Relaxed point defects in Li2ZnSnSe2S2 (P21)

Each is one defect in a periodic cell, named by the atoms that it adds and removes. Nearby atoms may have rearranged, and its site needn't be the most stable one. Unless it was free, the lattice is the bulk crystal's, which may come from another functional.

Zn in place of one Se atom (Li12S12Se11Sn6Zn7, charge -4), loosely relaxed in r2SCAN:
48
Lattice="6.9023 -6.5336 0.001 -0.0414 -6.5336 8.2151 -6.8609 -6.5336 -8.2161" pbc="T T T"
S -5.625 -7.338 -6.159
S -1.231 -10.476 -6.139
Li -1.001 -12.953 -6.05
Se -4.566 -10.566 -4.132
Se -2.104 -6.937 -4.082
Se -2.093 -13.85 -4.044
Se 1.971 -10.557 -3.871
Li -2.256 -9.414 -3.909
Li -4.575 -6.652 -3.845
Sn -0.782 -12.71 -2.072
Li -5.962 -9.923 -2.127
S 1.414 -7.034 -2.117
S -0.886 -3.684 -2.075
S 1.273 -14.195 -1.872
Sn -0.944 -6.173 -1.901
Li 0.959 -9.421 -1.774
S -1.467 -9.534 -1.56
Se 2.724 -11.099 -0.677
Zn -2.313 -7.699 -0.352
Zn 4.738 -9.9 -0.181
Se 2.364 -3.929 -0.111
Se -2.314 -13.841 0.017
Zn 2.177 -6.439 -0.041
Zn -2.173 -16.259 0.073
Zn 2.398 -13.442 0.06
Zn -4.67 -13.238 0.073
Se -4.83 -10.752 0.072
Se 4.549 -7.354 0.09
Zn -2.522 -10.116 0.353
Sn 0.95 -9.555 1.484
S 1.113 -6.909 1.91
S -1.182 -3.902 1.907
S 1.161 -13.821 2.011
Li -1.085 -12.854 2.034
Sn 1.137 -3.237 2.039
Li -1.123 -6.278 2.054
Sn 1.022 -16.231 2.193
S -1.403 -10.504 2.211
Se 2.164 -10.33 3.701
Li 2.269 -12.808 3.995
Li 4.56 -9.771 4.028
Li 2.352 -6.612 3.971
Se 4.641 -13.813 4.064
Li -2.439 -9.912 4.283
Li 1.267 -9.488 5.852
Sn 5.675 -13.031 6.183
S 5.496 -10.609 6.25
S 1.135 -7.089 6.225

Zn in place of one Se atom (Li12S12Se11Sn6Zn7, charge +3, atomic moments summing to 0.6 μB), loosely relaxed in r2SCAN:
48
Lattice="6.9023 -6.5336 0.001 -0.0414 -6.5336 8.2151 -6.8609 -6.5336 -8.2161" pbc="T T T"
S -5.65 -7.159 -6.359
S -1.287 -10.516 -6.309
Li -1.122 -13.035 -6.065
Se 2.293 -10.486 -4.223
Li -2.197 -9.668 -4.162
Se -1.831 -7.094 -4.228
Li -4.479 -6.945 -4.179
Li -2.141 -4.587 -4.152
Se -4.647 -10.169 -4.079
Se -2.308 -13.798 -4.03
Li 0.851 -15.973 -2.161
Sn -1.127 -12.893 -2.077
Li 1.032 -9.591 -2.051
S 1.195 -13.577 -1.997
S -1.221 -10.463 -2.049
Sn -0.986 -6.356 -1.978
S -1.358 -3.97 -1.968
S 1.244 -7.19 -1.81
Se -4.604 -10.636 -0.207
Zn -2.281 -9.727 -0.193
Zn -2.294 -16.177 -0.086
Zn -4.504 -13.218 -0.107
Zn 2.236 -12.966 -0.075
Se 2.271 -3.914 -0.081
Se 2.219 -10.5 0.042
Se 4.473 -7.363 0.035
Se -2.339 -7.252 -0.033
Zn 4.645 -9.806 0.052
Zn 2.27 -6.357 0.105
Se -2.133 -13.719 0.157
Li -0.894 -6.209 1.784
Sn 0.957 -16.496 1.856
S 1.803 -14.108 1.978
Li -0.716 -12.641 1.983
S -1.327 -10.066 1.997
S -1.193 -3.898 1.996
Sn 1.082 -3.045 2.013
Sn 1.172 -9.434 2.126
S 1.275 -7.051 2.102
Zn -3.275 -8.964 2.637
Se 2.017 -10.586 4.13
Li 4.507 -9.808 4.069
Li 1.683 -13.049 4.182
Li 2.254 -6.18 4.228
Li 0.834 -9.555 6.129
S 5.512 -10.431 6.197
S 1.182 -7.192 6.173
Sn 6.335 -12.454 7.286

Zn in place of one Se atom (Li12S12Se11Sn6Zn7, charge -1, atomic moments summing to 0.7 μB), relaxed in r2SCAN:
48
Lattice="6.9023 -6.5336 0.001 -0.0414 -6.5336 8.2151 -6.8609 -6.5336 -8.2161" pbc="T T T"
S -5.499 -7.198 -6.284
S -1.204 -10.312 -6.24
Li -0.803 -12.681 -6.044
Se -2.166 -13.692 -4.194
Li -2.199 -9.555 -4.153
Se -4.622 -10.363 -4.115
Se 2.244 -10.615 -4.002
Se -1.953 -6.997 -3.996
Li -4.489 -6.709 -4.02
Zn 3.457 -8.988 -2.642
Li 0.916 -16.136 -2.141
Sn -1.161 -12.916 -2.069
S 1.892 -7.466 -2.057
S -1.503 -3.498 -2.056
S 1.128 -13.699 -1.958
S -1.253 -10.489 -2.034
Li 0.942 -9.726 -2.002
Sn -0.746 -6.134 -1.835
Se -4.548 -10.585 -0.286
Zn -4.741 -13.026 -0.156
Zn -2.217 -16.338 -0.053
Zn -2.272 -9.755 -0.083
Se 2.266 -4.025 -0.131
Se -2.366 -13.818 -0.004
Zn 2.232 -13.007 -0.039
Se 2.414 -10.495 0.003
Se -2.384 -7.309 0.019
Zn 2.459 -6.542 0.016
Zn 4.745 -9.507 0.148
Se 4.81 -7.081 0.197
Li -0.94 -6.281 1.745
Sn 1.151 -16.099 1.932
S 1.249 -13.563 1.944
S -1.157 -10.414 1.873
S 1.243 -7.209 1.919
Li -1.008 -12.886 1.973
Sn 1.125 -9.64 2.039
S -1.117 -3.906 1.98
Sn 1.185 -3.082 1.995
Li -2.229 -11.036 3.947
Li 1.958 -12.859 4.059
Li 4.661 -9.671 4.138
Li 2.248 -6.413 4.114
Se 2.176 -10.415 4.157
Sn 5.54 -13.01 5.858
Li 0.863 -9.439 6.092
S 1.068 -7.105 6.136
S 5.579 -10.496 6.208

Zn in place of one Se atom (Li12S12Se11Sn6Zn7, charge -3, atomic moments summing to 0.7 μB), loosely relaxed in r2SCAN:
48
Lattice="6.9023 -6.5336 0.001 -0.0414 -6.5336 8.2151 -6.8609 -6.5336 -8.2161" pbc="T T T"
S -5.624 -7.331 -6.188
Li -0.984 -12.918 -6.056
S -1.232 -10.452 -6.143
Se -2.087 -13.871 -4.098
Se -4.603 -10.6 -4.144
Se -2.124 -6.918 -4.081
Se 1.993 -10.568 -3.93
Li -2.293 -9.412 -3.911
Li -4.597 -6.65 -3.916
S 1.423 -7.021 -2.155
Sn -0.833 -12.702 -2.123
Li -5.936 -9.838 -2.127
S -1.026 -3.684 -2.046
S 1.297 -14.085 -1.892
Li 0.951 -9.387 -1.923
Sn -0.93 -6.179 -1.916
S -1.449 -9.49 -1.551
Zn -2.374 -7.681 -0.419
Se 2.49 -10.86 -0.31
Zn 4.702 -9.83 -0.118
Zn 2.228 -6.465 -0.095
Se 2.346 -3.96 -0.099
Se -2.314 -13.849 -0.018
Zn -4.658 -13.232 0.047
Zn -2.189 -16.268 0.052
Zn 2.378 -13.393 0.071
Se -4.792 -10.729 0.071
Se 4.586 -7.306 0.084
Zn -2.473 -10.147 0.328
Sn 1.031 -9.648 1.743
S 1.144 -7.059 1.831
S -1.177 -3.944 1.904
S 1.156 -13.824 2.024
Li -1.1 -12.953 2.015
Li -1.101 -6.324 2.003
Sn 1.128 -3.219 2.033
Sn 1.016 -16.228 2.168
S -1.328 -10.578 2.171
Se 2.2 -10.38 3.907
Se 4.693 -13.823 4.037
Li 2.325 -12.883 3.976
Li 4.632 -9.786 4.043
Li 2.353 -6.648 3.965
Li -2.43 -9.899 4.224
Li 1.15 -9.497 5.971
Sn 5.708 -13.016 6.161
S 1.152 -7.104 6.215
S 5.535 -10.601 6.257

Zn in place of one Sn atom (Li12S12Se12Sn5Zn7, charge -2), relaxed in r2SCAN:
48
Lattice="6.9023 -6.5336 0.001 -0.0414 -6.5336 8.2151 -6.8609 -6.5336 -8.2161" pbc="T T T"
S -1.116 -10.472 -6.252
S -5.634 -7.252 -6.242
Li -0.977 -12.893 -6.096
Se -2.191 -13.788 -4.068
Se -4.668 -10.525 -4.125
Se 2.216 -10.512 -4.116
Li -2.232 -9.648 -4.13
Li -4.51 -6.555 -4.09
Se -2.16 -7.217 -4.041
Li -5.888 -9.618 -2.105
Li 0.98 -9.515 -2.117
Zn -1.104 -6.342 -2.075
S 1.153 -13.721 -1.954
Sn -1.119 -12.909 -2.002
S -1.276 -10.509 -1.968
S 1.094 -7.158 -1.987
S -1.238 -4.001 -1.98
Se 2.333 -10.565 -0.075
Zn 4.743 -9.812 -0.078
Zn 2.139 -6.592 -0.107
Se 2.331 -4.033 -0.065
Zn -2.219 -16.322 0.02
Zn 2.321 -13.099 -0.007
Zn -4.706 -13.044 0.003
Se -4.568 -10.552 -0.047
Zn -2.192 -9.649 0.017
Se -2.281 -7.249 -0.004
Se -2.339 -13.824 0.077
Se 4.564 -7.285 0.09
S 1.215 -13.769 1.942
Sn 1.123 -16.179 2.046
S -1.156 -10.462 1.95
Sn 1.129 -9.681 2.003
S 1.261 -7.255 1.958
Li -1.038 -6.381 2.019
S -1.161 -3.908 1.961
Sn 1.127 -3.146 2.014
Li -1.064 -12.914 2.21
Se 4.661 -13.75 4.095
Se 2.206 -10.489 4.087
Li 4.649 -9.808 4.095
Li 2.214 -6.548 4.115
Li 2.15 -13.079 4.184
Li -2.234 -9.829 4.161
Li 0.893 -9.665 6.104
Sn 5.701 -12.974 6.195
S 5.617 -10.535 6.264
S 1.107 -7.195 6.264

Zn in place of one Sn atom (Li12S12Se12Sn5Zn7, charge -1, atomic moments summing to 0.6 μB), loosely relaxed in r2SCAN:
48
Lattice="6.9023 -6.5336 0.001 -0.0414 -6.5336 8.2151 -6.8609 -6.5336 -8.2161" pbc="T T T"
S -5.605 -7.253 -6.259
S -1.095 -10.473 -6.25
Li -0.971 -12.901 -6.11
Se -2.188 -13.786 -4.091
Se 2.255 -10.553 -4.111
Se -4.651 -10.476 -4.119
Li -2.204 -9.749 -4.123
Li -4.572 -6.578 -4.108
Se -1.984 -7.255 -4.025
Li -5.898 -9.621 -2.098
Li 1.01 -9.57 -2.093
Sn -1.112 -12.921 -2.031
S -1.248 -10.515 -1.96
S 1.049 -7.193 -1.993
Zn -1.116 -6.283 -1.98
S -1.262 -3.988 -1.977
S 1.171 -13.728 -1.937
Se -4.553 -10.56 -0.068
Zn 4.734 -9.799 -0.056
Zn 2.1 -6.574 -0.094
Se 2.33 -4.04 -0.076
Zn -2.209 -16.339 0.016
Se -2.338 -13.838 0.045
Zn 2.284 -13.081 0.023
Zn -4.706 -13.05 -0.032
Se 2.333 -10.564 -0.047
Zn -2.186 -9.661 0.01
Se -2.307 -7.251 0.005
Se 4.522 -7.283 0.079
Sn 1.157 -16.218 2.034
S 1.202 -13.797 1.98
S -1.163 -10.434 1.957
Sn 1.129 -9.666 2.028
S 1.245 -7.24 1.968
Li -1.046 -6.374 2.031
S -1.16 -3.911 1.961
Sn 1.125 -3.154 2.006
Li -1.077 -12.854 2.08
Se 4.617 -13.732 4.099
Se 2.195 -10.483 4.105
Li 4.644 -9.811 4.096
Li 2.224 -6.52 4.119
Li 2.13 -13.047 4.179
Li -2.221 -9.768 4.158
Li 0.888 -9.651 6.105
Sn 5.681 -12.968 6.191
S 1.087 -7.191 6.246
S 5.618 -10.53 6.259

Sn in place of one S atom (Li12S11Se12Sn7Zn6, charge -2), relaxed in r2SCAN:
48
Lattice="6.9023 -6.5336 0.001 -0.0414 -6.5336 8.2151 -6.8609 -6.5336 -8.2161" pbc="T T T"
S -1.339 -10.573 -6.348
S -5.573 -7.187 -6.183
Li -0.984 -12.888 -6.089
Li -2.277 -10.104 -4.191
Se -2.208 -13.83 -4.071
Se -4.767 -10.558 -4.084
Se -2.08 -7.63 -4.137
Li -4.334 -6.522 -4.009
Se 3.069 -10.574 -3.549
Sn -1.504 -3.682 -2.395
Sn -1.112 -6.412 -2.153
S -1.146 -10.6 -2.055
Sn -1.104 -13.011 -2.002
Li 1.214 -9.783 -2.023
Li -5.871 -9.621 -1.987
S 1.176 -7.359 -1.961
S 1.199 -13.734 -1.935
Zn -2.239 -9.831 -0.133
Se 2.14 -4.01 -0.131
Zn -2.348 -16.356 -0.004
Zn -4.687 -12.916 0.037
Se -4.593 -10.507 0.036
Zn 4.722 -9.706 0.006
Se -2.305 -7.382 0.014
Zn 2.111 -6.552 -0.043
Se -2.369 -13.846 0.07
Zn 2.253 -13.11 0.074
Se 2.406 -10.584 0.099
Se 4.518 -7.163 0.109
S -1.188 -10.57 1.814
S 1.236 -13.783 1.995
S 1.201 -7.28 1.976
Li -0.992 -6.256 1.96
S -1.153 -3.82 1.982
Sn 1.069 -9.73 2.058
Sn 1.132 -3.077 2.05
Li -1.013 -13.007 2.151
Sn 1.029 -16.319 2.431
Li -2.323 -9.237 3.353
Se 4.609 -13.381 4.051
Li 2.083 -13.031 4.146
Li 4.623 -9.872 4.088
Li 2.202 -6.558 4.095
Se 2.168 -10.474 4.153
Li 1.063 -9.385 6.017
Sn 5.689 -12.846 6.225
S 5.591 -10.427 6.261
S 1.093 -7.049 6.288

Sn in place of one S atom (Li12S11Se12Sn7Zn6, charge -1, atomic moments summing to 0.5 μB), loosely relaxed in r2SCAN:
48
Lattice="6.9023 -6.5336 0.001 -0.0414 -6.5336 8.2151 -6.8609 -6.5336 -8.2161" pbc="T T T"
S -1.376 -10.587 -6.394
Li -0.932 -12.878 -6.052
S -5.557 -7.2 -6.144
Li -2.327 -10.178 -4.212
Se -1.953 -7.697 -4.203
Se -2.203 -13.82 -4.087
Se -4.815 -10.559 -4.047
Li -4.275 -6.678 -4.015
Se 3.093 -10.683 -3.6
Sn -1.623 -3.741 -2.376
Sn -1.029 -6.505 -2.204
S -1.175 -10.611 -2.069
Li 1.196 -9.804 -2.099
Sn -1.097 -13.023 -2.007
S 1.265 -7.379 -1.983
S 1.208 -13.753 -1.934
Li -5.864 -9.646 -1.877
Zn -2.232 -9.84 -0.142
Zn 2.128 -6.54 -0.05
Se 2.116 -4.011 -0.109
Zn -2.384 -16.326 -0.039
Zn 2.283 -13.141 0.041
Se -2.263 -7.375 -0.025
Se -2.35 -13.834 0.08
Zn -4.66 -12.876 0.108
Se 2.41 -10.581 0.057
Zn 4.655 -9.547 0.087
Se 4.557 -7.102 0.123
Se -4.588 -10.471 0.23
S -1.12 -10.559 1.798
S -1.181 -3.839 1.94
S 1.327 -13.744 2.011
Sn 1.106 -9.692 2.041
S 1.231 -7.262 1.965
Li -0.993 -6.281 1.969
Li -0.93 -12.983 2.11
Sn 1.114 -3.08 2.078
Sn 0.86 -16.222 2.551
Li -2.706 -9.229 2.981
Se 4.677 -13.527 4.082
Li 4.557 -9.837 4.085
Li 2.212 -6.552 4.111
Li 2.177 -12.989 4.15
Se 2.066 -10.447 4.207
Li 1.068 -9.311 6.132
Sn 5.724 -12.804 6.223
S 5.562 -10.401 6.226
S 1.127 -6.988 6.338

Sn in place of one Se atom (Li12S12Se11Sn7Zn6, charge -2), loosely relaxed in r2SCAN:
48
Lattice="6.9023 -6.5336 0.001 -0.0414 -6.5336 8.2151 -6.8609 -6.5336 -8.2161" pbc="T T T"
S -1.151 -10.44 -6.198
S -5.52 -7.181 -6.172
Li -0.899 -12.851 -6.022
Se -2.272 -13.777 -4.141
Se -4.666 -10.513 -4.107
Se 2.259 -10.42 -4.105
Li -2.229 -9.755 -4.013
Li -4.565 -6.448 -3.959
Se -2.19 -7.248 -3.681
Li -5.924 -9.695 -2.066
Li 0.967 -9.493 -2.119
S 1.071 -13.781 -1.982
Sn -1.205 -13.046 -2.04
S -1.224 -10.638 -1.951
S 1.336 -7.064 -2.035
S -1.224 -3.81 -2.033
Sn -1.006 -6.266 -1.634
Zn -4.813 -13.09 -0.074
Se 2.327 -10.497 -0.099
Zn -2.186 -16.358 -0.017
Zn 2.056 -12.994 -0.025
Se -4.58 -10.628 -0.028
Zn 4.737 -9.631 -0.049
Zn 2.356 -6.596 -0.032
Se 2.324 -4.03 -0.028
Se -2.424 -13.865 0.067
Zn -2.066 -9.969 0.077
Se 4.668 -7.22 0.237
Sn -2.583 -7.523 0.363
S 0.933 -13.787 1.917
S -1.109 -3.786 1.942
Sn 1.1 -16.189 2.02
S -1.036 -10.728 2.014
Sn 1.162 -9.73 2.037
S 1.357 -7.308 1.95
Li -0.568 -6.034 1.993
Sn 1.186 -3.056 2.046
Li -1.275 -13.106 2.323
Se -2.335 -7.25 2.967
Li 2.258 -13.073 3.861
Li -2.223 -9.654 3.9
Se 2.251 -10.526 4.111
Li 4.677 -9.771 4.137
Li 2.173 -6.554 4.167
Sn 5.466 -13.081 5.948
Li 1.009 -9.555 6.106
S 1.046 -7.173 6.215
S 5.614 -10.518 6.255

Sn in place of one Se atom (Li12S12Se11Sn7Zn6, charge -1, atomic moments summing to 0.6 μB), relaxed in r2SCAN:
48
Lattice="6.9023 -6.5336 0.001 -0.0414 -6.5336 8.2151 -6.8609 -6.5336 -8.2161" pbc="T T T"
S -1.17 -10.419 -6.212
S -5.545 -7.167 -6.214
Li -0.921 -12.838 -6.087
Se -2.261 -13.709 -4.149
Se -4.699 -10.503 -4.129
Se 2.232 -10.445 -4.105
Li -2.252 -9.758 -4.024
Li -4.595 -6.46 -4
Se -2.223 -7.255 -3.681
Li -5.931 -9.641 -2.108
Li 0.976 -9.509 -2.11
S 1.057 -13.738 -1.989
Sn -1.214 -12.975 -2.039
S 1.335 -7.096 -2.04
S -1.193 -3.865 -2.016
S -1.257 -10.558 -1.899
Sn -0.998 -6.322 -1.653
Zn -4.821 -13.077 -0.104
Se 2.342 -10.524 -0.11
Zn 4.742 -9.66 -0.064
Zn 2.35 -6.58 -0.053
Se 2.321 -4.024 -0.053
Zn -2.208 -16.329 -0.022
Zn 2 -13.008 -0.022
Se -4.602 -10.583 -0.047
Se -2.435 -13.831 0.053
Se 4.674 -7.226 0.118
Zn -2.155 -10.073 0.166
Sn -2.589 -7.457 0.46
S 1.402 -7.324 1.933
S -1.13 -3.79 1.937
Sn 1.08 -16.189 2.035
S 0.966 -13.784 1.952
S -1.011 -10.748 2.025
Sn 1.2 -9.744 2.034
Sn 1.171 -3.043 2.015
Li -0.494 -6.019 2.18
Li -1.271 -13.133 2.326
Se -2.229 -7.378 3.102
Li 2.296 -13.108 3.894
Li -2.222 -9.827 3.961
Se 2.287 -10.554 4.1
Li 4.676 -9.699 4.124
Li 2.192 -6.529 4.144
Sn 5.516 -12.995 5.921
Li 1.022 -9.57 6.078
S 5.611 -10.476 6.24
S 1.04 -7.167 6.174

Sn in place of one Li atom (Li11S12Se12Sn7Zn6, charge +3), loosely relaxed in r2SCAN:
48
Lattice="6.9023 -6.5336 0.001 -0.0414 -6.5336 8.2151 -6.8609 -6.5336 -8.2161" pbc="T T T"
S -1.112 -10.444 -6.253
S -5.613 -7.256 -6.194
Li -1.053 -12.855 -6.138
Se -2.21 -13.802 -4.152
Li -2.23 -9.923 -4.151
Se -4.639 -10.504 -4.066
Se 2.298 -10.443 -4.137
Se -2.184 -7.268 -4.065
Sn -4.596 -6.47 -4.094
Sn -1.282 -12.898 -2.084
Li -5.953 -9.708 -2.134
S 1.167 -13.705 -2.011
S -1.246 -10.499 -2.002
Li 0.981 -9.611 -1.994
S 1.142 -7.192 -2.023
S -1.29 -3.952 -1.961
Sn -1.077 -6.324 -1.875
Zn -4.621 -13.024 -0.054
Se -4.524 -10.558 -0.117
Se 2.342 -10.543 -0.066
Se 2.311 -4.025 -0.08
Zn -2.234 -16.362 -0.017
Zn -2.152 -9.786 0.008
Zn 4.691 -9.745 0.036
Zn 2.192 -6.54 -0.028
Se -2.291 -13.849 0.061
Zn 2.301 -12.97 0.053
Se -2.32 -7.307 0.102
Se 4.542 -7.283 0.096
Sn 1.097 -16.193 1.866
S 1.26 -13.804 1.945
S -1.135 -10.472 1.935
S 1.216 -7.223 1.94
Li -0.962 -12.841 2.009
Sn 1.144 -9.637 2.04
S -1.182 -3.924 1.982
Sn 1.125 -3.319 2.052
Li -1.026 -6.364 2.179
Li 2.253 -12.958 4.101
Se 2.172 -10.463 4.118
Li -2.051 -9.754 4.054
Li 4.611 -9.831 4.113
Li 2.17 -6.589 4.146
Se 4.628 -13.813 4.151
Li 0.939 -9.603 6.107
Sn 5.691 -12.947 6.215
S 5.589 -10.525 6.248
S 1.079 -7.206 6.335

Sn in place of one Li atom (Li11S12Se12Sn7Zn6, charge +1), relaxed in r2SCAN:
48
Lattice="6.9023 -6.5336 0.001 -0.0414 -6.5336 8.2151 -6.8609 -6.5336 -8.2161" pbc="T T T"
S -5.861 -7.28 -6.655
S -1.111 -10.436 -6.273
Li -1.087 -12.837 -6.136
Se -4.668 -10.236 -4.19
Se -2.142 -13.749 -4.052
Se 2.262 -10.571 -4.138
Li -2.143 -9.856 -4.132
Se -1.923 -7.294 -4.082
Sn -4.708 -6.911 -4.103
Li -5.967 -9.693 -2.066
Li 1.013 -9.659 -2.101
S -1.234 -3.961 -1.954
Sn -1.189 -12.924 -1.921
S -1.246 -10.511 -1.948
S 1.19 -7.24 -1.921
Sn -1.046 -6.361 -1.928
S 1.02 -13.842 -1.551
Zn -4.698 -13.023 -0.233
Se -4.538 -10.537 -0.094
Se 2.337 -4.053 -0.144
Zn -2.22 -16.312 -0.008
Se 2.322 -10.544 -0.042
Zn -2.177 -9.758 0.029
Zn 4.678 -9.787 0.017
Zn 2.236 -6.543 -0.001
Se -2.408 -13.822 0.14
Se -2.311 -7.276 0.099
Se 4.573 -7.305 0.053
Zn 2.254 -12.984 0.212
Sn 1.056 -3.163 1.863
Sn 1.139 -16.214 1.987
S -1.127 -10.43 1.97
S 1.275 -7.201 1.986
S -1.196 -3.974 1.959
S 1.272 -13.801 2.121
Li -0.937 -12.828 2.052
Sn 1.155 -9.622 2.066
Li -0.998 -6.393 2.153
Se 4.609 -13.808 4.113
Se 2.211 -10.499 4.112
Li -2.213 -9.799 4.091
Li 4.634 -9.774 4.089
Li 2.3 -6.341 4.05
Li 2.223 -13.025 4.215
S 1.11 -7.116 6.049
Li 0.974 -9.551 6.055
Sn 5.695 -12.944 6.155
S 5.57 -10.524 6.233

Sn in place of one Zn atom (Li12S12Se12Sn7Zn5, charge +2), loosely relaxed in r2SCAN:
48
Lattice="6.9023 -6.5336 0.001 -0.0414 -6.5336 8.2151 -6.8609 -6.5336 -8.2161" pbc="T T T"
S -1.131 -10.452 -6.236
S -5.67 -7.272 -6.235
Li -1.055 -12.854 -6.095
Se -2.18 -13.811 -4.076
Se -4.647 -10.488 -4.124
Se 2.238 -10.541 -4.118
Li -2.227 -9.75 -4.132
Se -2.193 -7.242 -4.101
Li -4.594 -6.538 -4.033
Li -5.961 -9.607 -2.203
Sn -1.055 -12.869 -2.104
Li 1.018 -9.588 -2.126
S -1.255 -10.477 -1.994
S 1.158 -7.174 -1.993
Sn -1.13 -6.393 -2.03
S -1.263 -3.976 -1.973
S 1.171 -13.744 -1.935
Se -4.562 -10.459 -0.078
Se 2.314 -10.547 -0.088
Se 2.318 -4.018 -0.107
Zn -2.229 -16.411 0.03
Sn -4.639 -13.011 -0.011
Zn 2.233 -13.016 -0.005
Zn 4.674 -9.812 -0.008
Zn -2.069 -9.718 0.016
Zn 2.182 -6.555 -0.038
Se -2.23 -13.828 0.094
Se -2.322 -7.272 0.077
Se 4.558 -7.302 0.098
S 1.244 -13.76 1.954
S -1.144 -10.432 1.972
Sn 1.154 -9.653 2.026
S 1.253 -7.23 1.953
S -1.188 -3.931 1.96
Sn 1.107 -3.267 2.007
Sn 1.082 -16.147 2.118
Li -0.994 -6.358 2.107
Li -0.949 -12.806 2.233
Li 2.274 -6.497 4.041
Se 4.691 -13.812 4.104
Li 2.241 -13.039 4.11
Se 2.21 -10.495 4.094
Li -2.26 -9.818 4.097
Li 4.635 -9.824 4.094
Li 0.935 -9.697 6.066
Sn 5.596 -12.925 6.199
S 1.085 -7.199 6.219
S 5.597 -10.517 6.263

Li in place of one Zn atom (Li25S24Se24Sn12Zn11, charge -1), loosely relaxed in r2SCAN:
96
Lattice="6.9437 -6.5336 -8.2141 6.9437 6.5336 -8.2141 13.7631 -6.5336 8.2171" pbc="T T T"
S 15.131 -0.725 -14.392
Li 12.917 0.162 -14.302
Li 18.527 -3.256 -12.332
Se 11.636 -0.717 -12.294
Li 14.865 -3.093 -10.329
S 12.623 -3.987 -10.162
S 19.518 -3.977 -10.173
S 14.995 -0.66 -10.165
Sn 12.707 0.139 -10.233
Se 9.282 -3.993 -8.285
Se 16.196 -4.021 -8.274
Se 23.103 -4.025 -8.281
Zn 11.609 -3.25 -8.209
Zn 18.562 -3.252 -8.193
Zn 9.154 0.044 -8.204
Zn 16.049 0.014 -8.223
Se 9.287 2.528 -8.249
Zn 11.66 3.323 -8.198
Se 18.424 -0.754 -8.138
Se 11.524 -0.744 -8.134
S 22.005 -7.246 -6.251
S 12.706 -3.92 -6.258
S 15.123 -7.242 -6.236
S 5.827 -3.925 -6.25
S 19.621 -3.922 -6.246
Sn 8.12 -3.125 -6.218
Sn 14.986 -3.134 -6.184
Sn 21.911 -3.136 -6.181
S 8.194 -0.696 -6.238
S 15.097 -0.711 -6.244
S 5.813 2.599 -6.238
S 12.713 2.6 -6.242
Li 12.854 -6.36 -6.128
Li 19.756 -6.351 -6.094
Li 5.948 0.182 -6.082
Li 12.844 0.178 -6.102
Sn 8.091 3.442 -6.138
Se 11.615 -7.235 -4.095
Se 18.521 -7.242 -4.088
Li 9.153 -6.521 -4.089
Li 16.083 -6.525 -4.085
Li 22.969 -6.53 -4.084
Se 9.151 -3.964 -4.12
Se 16.059 -3.979 -4.118
Se 22.968 -3.987 -4.114
Li 4.71 -3.251 -4.123
Li 11.589 -3.271 -4.121
Li 18.501 -3.238 -4.116
Se 4.719 -0.709 -4.077
Se 11.621 -0.719 -4.089
Se 18.445 -0.698 -4.121
Li 9.17 0.002 -4.095
Li 16.042 0.024 -4.089
Se 9.163 2.526 -4.096
Li 4.706 3.262 -4.105
Li 14.83 -9.62 -2.105
Li 21.726 -9.619 -2.08
Li 7.92 -3.075 -2.12
Li 14.831 -3.086 -2.108
Li 21.729 -3.06 -2.101
Sn 19.597 0.108 -2.082
S 19.466 -10.527 -1.975
S 14.965 -7.189 -1.956
Sn 12.676 -6.401 -2.024
Sn 19.582 -6.394 -2.016
S 5.671 -3.974 -1.959
S 12.576 -3.978 -1.959
S 19.467 -3.973 -1.958
S 8.074 -0.653 -1.969
S 14.957 -0.656 -1.952
Sn 5.769 0.118 -1.983
Sn 12.672 0.133 -2.017
S 21.864 -7.178 -1.946
Se 9.245 -4.02 -0.063
Se 16.163 -4.024 -0.067
Zn 18.545 -9.811 0.015
Zn 16.028 -6.522 -0.004
Zn 11.615 -3.254 0.018
Zn 18.542 -3.237 0.038
Se 18.398 -0.749 0.05
Li 2.182 -0.016 -0.017
Zn 9.102 0.009 -0.019
Zn 16.042 0.009 -0.009
Se 18.389 -7.299 0.076
Se 4.62 -0.762 0.081
Se 11.48 -0.755 0.082
S 15.055 -7.247 1.965
S 12.675 -3.924 1.964
Sn 8.044 -3.129 2.032
Sn 14.965 -3.135 2.028
Li 12.799 -6.358 2.129
Li 16.027 -6.535 4.132
Se 9.119 -3.966 4.099
Se 16.012 -3.974 4.102
Li 11.564 -3.259 4.1
S 14.884 -7.208 6.181
